Relaxed structures: Fm-3m Pd(100) on Fm-3m ScSe(100)

2 cells of Pd(100) on 1 of ScSe(100), with [010] along [011]; the film is strained by −1.1% and −1.1% in the plane and +1.7% along its normal. The learned potential PET-MAD placed the film on the substrate, for up to three pairs of terminations. DFT then relaxed up to 6 Å on each side of the interface, with the rest of the substrate held and the rest of the film rigid, and the same atoms of each slab alone.

The interface (Pd12Sc5Se5), relaxed in r2SCAN+rVV10:
22
Lattice="3.8564 0 0 0 3.8564 0 0 0 38.4" pbc="T T F"
Se 1.926 1.918 7.431
Sc 3.855 3.846 7.787
Sc 1.927 1.918 10.213
Se 3.854 3.847 10.354
Sc 0 0 13.003
Se 1.928 1.928 13.003
Sc 1.929 1.928 15.698
Se 0.001 3.856 15.728
Se 1.928 1.923 18.331
Sc 0.001 3.849 19.281
Pd 3.849 1.903 21.21
Pd 1.921 3.83 21.21
Pd 1.922 1.903 23.216
Pd 3.85 3.831 23.236
Pd 3.85 1.902 25.212
Pd 1.922 3.83 25.212
Pd 1.922 1.901 27.179
Pd 3.85 3.829 27.179
Pd 3.85 1.9 29.145
Pd 1.922 3.828 29.145
Pd 1.921 1.899 31.096
Pd 3.849 3.828 31.096

The strained slab of Fm-3m Pd(100) alone (Pd12), relaxed in r2SCAN+rVV10:
12
Lattice="3.8564 0 0 0 3.8564 0 0 0 23.04" pbc="T T F"
Pd 0 1.893 6.592
Pd 1.929 3.82 6.592
Pd 1.929 1.892 8.56
Pd 0.001 3.821 8.56
Pd 0.001 1.893 10.534
Pd 1.929 3.821 10.534
Pd 1.929 1.892 12.5
Pd 0.001 3.821 12.5
Pd 0 1.891 14.466
Pd 1.929 3.819 14.466
Pd 1.928 1.89 16.418
Pd 0 3.819 16.418
